Relaxed structures from a DFT study of Si on Ga's site next to Zn on Ga's site in InGaZnO4 (P2/m); Ga and Zn ordered in rows

They can include metastable forms, forms that only their symmetry keeps from distorting, and reference structures, such as a clean host or a free molecule. Many lattices were held, and may come from another functional. Learned potentials proposed many of the starting structures, and made any amorphous part.

A supercell with the defect (10 Ga, 12 In, 48 O, 1 Si and 13 Zn atoms), relaxed in r2SCAN:
84
Lattice="1.6403 4.7527 -8.5799 1.5974 -6.6892 -8.6074 -9.9304 5.6838 -0.0275" pbc="T T T"
Ga -1.734 0.862 -17.09
O -0.096 -0.171 -16.933
O -5.013 2.856 -16.87
O -1.673 0.913 -15.082
O -6.676 3.797 -14.922
Ga -5.04 2.808 -14.757
Zn -0.079 -0.087 -14.63
O -5.028 2.809 -12.813
O -6.675 5.683 -12.764
O -3.368 -0.122 -12.715
O -1.673 2.816 -12.692
O 1.602 -2.876 -12.644
O -0.002 -0.046 -12.64
In -5.018 0.893 -11.715
In -1.709 0.893 -11.69
In -6.66 3.757 -11.681
In -3.354 3.764 -11.702
In -0.019 -1.925 -11.568
In 1.618 0.93 -11.574
O -3.379 1.841 -10.702
O -5.015 4.7 -10.683
O -0.092 -3.855 -10.61
O -1.694 -1.004 -10.592
O -1.647 4.716 -10.607
O -6.671 7.571 -10.59
O -5.066 -0.965 -10.488
O 1.643 -0.989 -10.475
O -6.65 1.859 -10.528
O -0.071 1.888 -10.495
Zn -3.354 1.894 -8.752
Zn -4.948 4.695 -8.688
Ga -1.711 4.692 -8.713
Zn -0.06 -3.858 -8.614
Ga -5.036 -0.979 -8.552
Zn -1.702 -0.974 -8.607
Ga -6.662 1.872 -8.58
Ga -8.299 4.707 -8.552
Zn -6.631 7.566 -8.57
Ga -0.063 1.884 -8.547
O -3.262 3.785 -8.474
O -3.42 -1.964 -8.418
O 1.543 0.902 -8.382
O -6.666 3.756 -8.351
O -8.263 0.935 -8.308
O -5.022 0.926 -8.314
O -0.123 3.785 -8.29
O -4.935 6.597 -8.301
O 0.011 -1.907 -8.241
O -1.702 0.98 -8.201
O -5.053 -0.992 -6.442
O -6.714 1.849 -6.428
O -0.047 1.877 -6.42
O -8.308 4.684 -6.427
O -6.642 7.639 -6.369
O -0.006 -3.822 -6.334
O -1.623 -0.915 -6.307
O -4.707 4.497 -6.266
O -3.25 2.143 -6.207
O -1.936 4.576 -6.226
Zn -3.344 -1.943 -6.088
Ga -0.006 -1.924 -6.122
Ga -8.311 0.921 -6.125
Zn -4.993 0.963 -6.076
Ga -1.658 0.983 -6.12
Zn -4.944 6.597 -6.108
Zn -6.581 3.775 -6.021
Zn -0.054 3.805 -6.027
Zn -8.279 6.632 -6.042
Si -3.311 3.767 -5.833
O -0.004 -1.941 -4.177
O -1.67 0.966 -4.191
O -3.321 3.787 -4.154
O -4.95 0.966 -4.1
O -8.287 6.628 -4.058
O -6.591 3.805 -4.032
In -1.661 -0.986 -3.13
In -6.636 1.88 -3.037
In -3.318 1.872 -3.025
In -0.001 1.899 -3.003
In -8.291 4.724 -3.026
In -4.995 4.755 -2.916
O -0.07 -0.033 -2.023
O -4.936 2.821 -1.887
Zn -0.031 0.005 -0.039

A supercell with the defect (10 Ga, 12 In, 48 O, 1 Si and 13 Zn atoms), relaxed in HSE06:
84
Lattice="1.6403 4.7527 -8.5799 1.5974 -6.6892 -8.6074 -9.9304 5.6838 -0.0275" pbc="T T T"
Ga -1.736 0.863 -17.095
O -0.101 -0.174 -16.947
O -5.007 2.86 -16.875
O -1.669 0.917 -15.089
O -6.669 3.803 -14.915
Ga -5.039 2.81 -14.749
Zn -0.08 -0.08 -14.62
O -5.029 2.809 -12.804
O -6.676 5.681 -12.755
O -3.369 -0.115 -12.703
O -1.674 2.816 -12.678
O 1.606 -2.875 -12.632
O -0.006 -0.041 -12.627
In -5.018 0.895 -11.708
In -1.711 0.894 -11.681
In -6.659 3.757 -11.676
In -3.356 3.763 -11.703
In -0.018 -1.925 -11.573
In 1.618 0.93 -11.578
O -3.379 1.845 -10.705
O -5.014 4.7 -10.691
O -0.093 -3.855 -10.627
O -1.695 -1.01 -10.606
O -1.648 4.718 -10.613
O -6.673 7.57 -10.603
O -5.062 -0.968 -10.496
O 1.639 -0.988 -10.483
O -6.651 1.859 -10.536
O -0.068 1.887 -10.5
Zn -3.354 1.897 -8.749
Zn -4.948 4.696 -8.692
Ga -1.71 4.693 -8.725
Zn -0.058 -3.858 -8.625
Ga -5.038 -0.981 -8.561
Zn -1.701 -0.975 -8.616
Ga -6.667 1.868 -8.591
Ga -0.065 1.88 -8.555
Ga -8.305 4.703 -8.561
Zn -6.634 7.567 -8.575
O -3.254 3.792 -8.469
O -3.427 -1.964 -8.424
O 1.535 0.895 -8.387
O -6.677 3.747 -8.363
O -8.261 0.937 -8.318
O -5.033 0.92 -8.323
O -0.129 3.779 -8.303
O -4.931 6.602 -8.308
O 0.014 -1.906 -8.245
O -1.694 0.98 -8.206
O -5.057 -0.996 -6.436
O -6.722 1.842 -6.423
O -0.05 1.874 -6.416
O -8.312 4.68 -6.422
O -6.645 7.65 -6.366
O 0.004 -3.817 -6.324
O -1.614 -0.911 -6.301
O -4.705 4.495 -6.257
O -3.243 2.141 -6.202
O -1.933 4.576 -6.211
Zn -3.342 -1.94 -6.08
Ga -0.002 -1.922 -6.116
Ga -8.31 0.921 -6.111
Zn -5.002 0.958 -6.067
Ga -1.649 0.982 -6.112
Zn -4.94 6.607 -6.103
Zn -6.585 3.765 -6.013
Zn -0.05 3.801 -6.019
Zn -8.278 6.63 -6.034
Si -3.308 3.765 -5.832
O -0.008 -1.939 -4.17
O -1.672 0.963 -4.187
O -3.323 3.781 -4.153
O -4.953 0.965 -4.087
O -6.594 3.802 -4.02
O -8.284 6.629 -4.046
In -1.661 -0.986 -3.127
In -6.636 1.881 -3.031
In -3.32 1.872 -3.027
In -0.002 1.898 -3.008
In -8.291 4.724 -3.026
In -4.996 4.756 -2.923
O -0.068 -0.032 -2.036
O -4.935 2.826 -1.895
Zn -0.028 0.006 -0.047

A supercell with the defect (10 Ga, 12 In, 48 O, 1 Si and 13 Zn atoms), relaxed in PBEsol:
84
Lattice="1.6403 4.7527 -8.5799 1.5974 -6.6892 -8.6074 -9.9304 5.6838 -0.0275" pbc="T T T"
Ga -1.735 0.865 -17.096
O -0.094 -0.166 -16.932
O -5.01 2.854 -16.872
O -1.676 0.915 -15.085
O -6.676 3.795 -14.928
Ga -5.04 2.804 -14.759
Zn -0.08 -0.076 -14.627
O -5.03 2.806 -12.813
O -6.669 5.679 -12.76
O -3.369 -0.107 -12.714
O -1.67 2.815 -12.694
O 1.608 -2.88 -12.645
O -0.004 -0.039 -12.642
In -5.018 0.895 -11.706
In -1.71 0.895 -11.68
In -6.659 3.756 -11.673
In -3.355 3.764 -11.722
In -0.023 -1.929 -11.588
In 1.618 0.929 -11.576
O -3.378 1.857 -10.69
O -5.003 4.693 -10.672
O -0.096 -3.855 -10.614
O -1.695 -1.008 -10.597
O -1.669 4.711 -10.594
O -6.67 7.568 -10.587
O -5.06 -0.968 -10.494
O 1.638 -0.992 -10.481
O -6.65 1.857 -10.527
O -0.071 1.887 -10.495
Zn -3.351 1.901 -8.745
Zn -4.944 4.695 -8.684
Ga -1.712 4.693 -8.698
Zn -0.059 -3.857 -8.62
Ga -5.032 -0.98 -8.558
Zn -1.699 -0.975 -8.614
Ga -6.663 1.871 -8.579
Ga -8.303 4.705 -8.557
Zn -6.63 7.565 -8.572
Ga -0.062 1.88 -8.547
O -3.415 -1.961 -8.415
O 1.546 0.901 -8.382
O -6.664 3.757 -8.352
O -3.26 3.785 -8.361
O -8.267 0.935 -8.308
O -5.018 0.926 -8.312
O -0.12 3.784 -8.289
O -4.935 6.597 -8.304
O 0.008 -1.91 -8.24
O -1.702 0.976 -8.205
O -5.051 -0.994 -6.44
O -6.714 1.848 -6.433
O -0.046 1.873 -6.42
O -8.308 4.685 -6.428
O -6.645 7.636 -6.377
O -0.005 -3.822 -6.332
O -1.625 -0.919 -6.31
O -4.73 4.518 -6.263
O -3.254 2.122 -6.208
O -1.91 4.592 -6.225
Zn -3.342 -1.943 -6.09
Ga -0.006 -1.923 -6.118
Ga -8.311 0.919 -6.122
Zn -4.996 0.959 -6.079
Ga -1.655 0.976 -6.114
Zn -4.944 6.606 -6.105
Zn -6.587 3.772 -6.021
Zn -0.048 3.8 -6.024
Zn -8.278 6.629 -6.038
Si -3.31 3.771 -5.884
O -0.005 -1.938 -4.171
O -1.671 0.958 -4.183
O -3.319 3.787 -4.177
O -4.954 0.966 -4.104
O -8.286 6.628 -4.058
O -6.597 3.801 -4.036
In -1.665 -0.986 -3.116
In -6.634 1.88 -3.03
In -3.32 1.875 -3.035
In -0.001 1.897 -3
In -8.291 4.723 -3.024
In -4.99 4.753 -2.94
O -0.069 -0.033 -2.016
O -4.936 2.825 -1.894
Zn -0.028 0.006 -0.035

A supercell with the defect (10 Ga, 12 In, 48 O, 1 Si and 13 Zn atoms), relaxed in RPBE:
84
Lattice="1.6403 4.7527 -8.5799 1.5974 -6.6892 -8.6074 -9.9304 5.6838 -0.0275" pbc="T T T"
Ga -1.734 0.864 -17.096
O -0.093 -0.167 -16.932
O -5.011 2.853 -16.879
O -1.678 0.912 -15.077
O -6.676 3.797 -14.923
Ga -5.039 2.805 -14.758
Zn -0.076 -0.084 -14.633
O -5.031 2.807 -12.814
O -6.667 5.683 -12.757
O -3.369 -0.114 -12.72
O -1.67 2.815 -12.701
O 1.609 -2.881 -12.649
O 0.002 -0.04 -12.647
In -5.018 0.894 -11.713
In -1.709 0.894 -11.692
In -6.659 3.757 -11.674
In -3.355 3.765 -11.726
In -0.024 -1.929 -11.59
In 1.618 0.929 -11.57
O -3.377 1.855 -10.693
O -5.002 4.691 -10.667
O -0.098 -3.853 -10.61
O -1.692 -1.004 -10.597
O -1.671 4.707 -10.592
O -6.67 7.569 -10.582
O -5.063 -0.963 -10.493
O 1.639 -0.994 -10.479
O -6.648 1.858 -10.527
O -0.076 1.888 -10.496
Zn -3.353 1.897 -8.749
Zn -4.943 4.689 -8.68
Ga -1.714 4.69 -8.696
Zn -0.062 -3.856 -8.617
Ga -5.034 -0.978 -8.559
Zn -1.7 -0.973 -8.613
Ga -6.663 1.873 -8.581
Ga -0.064 1.881 -8.551
Ga -8.303 4.704 -8.558
Zn -6.632 7.564 -8.569
O -3.415 -1.961 -8.423
O 1.546 0.903 -8.39
O -6.664 3.759 -8.352
O -3.259 3.779 -8.352
O -8.266 0.936 -8.315
O -5.018 0.927 -8.314
O -0.118 3.784 -8.288
O -4.935 6.595 -8.314
O 0.006 -1.909 -8.245
O -1.704 0.975 -8.208
O -5.051 -0.99 -6.431
O -6.713 1.852 -6.426
O -0.046 1.874 -6.415
O -8.308 4.685 -6.422
O -6.641 7.635 -6.368
O -0.006 -3.823 -6.329
O -1.626 -0.918 -6.301
O -4.724 4.514 -6.267
O -3.255 2.127 -6.207
O -1.916 4.588 -6.227
Zn -3.343 -1.942 -6.097
Ga -0.006 -1.924 -6.115
Ga -8.308 0.923 -6.118
Zn -4.987 0.966 -6.082
Ga -1.657 0.979 -6.112
Zn -4.946 6.593 -6.11
Zn -6.584 3.78 -6.02
Zn -0.049 3.806 -6.027
Zn -8.279 6.63 -6.04
Si -3.31 3.77 -5.883
O -0.001 -1.941 -4.17
O -1.671 0.961 -4.182
O -3.321 3.791 -4.181
O -4.954 0.969 -4.106
O -8.29 6.627 -4.06
O -6.595 3.804 -4.036
In -1.665 -0.987 -3.121
In -6.634 1.88 -3.027
In -3.32 1.875 -3.033
In -0.001 1.898 -2.996
In -8.292 4.723 -3.023
In -4.989 4.754 -2.934
O -0.073 -0.035 -2.013
O -4.934 2.824 -1.891
Zn -0.032 0.005 -0.033
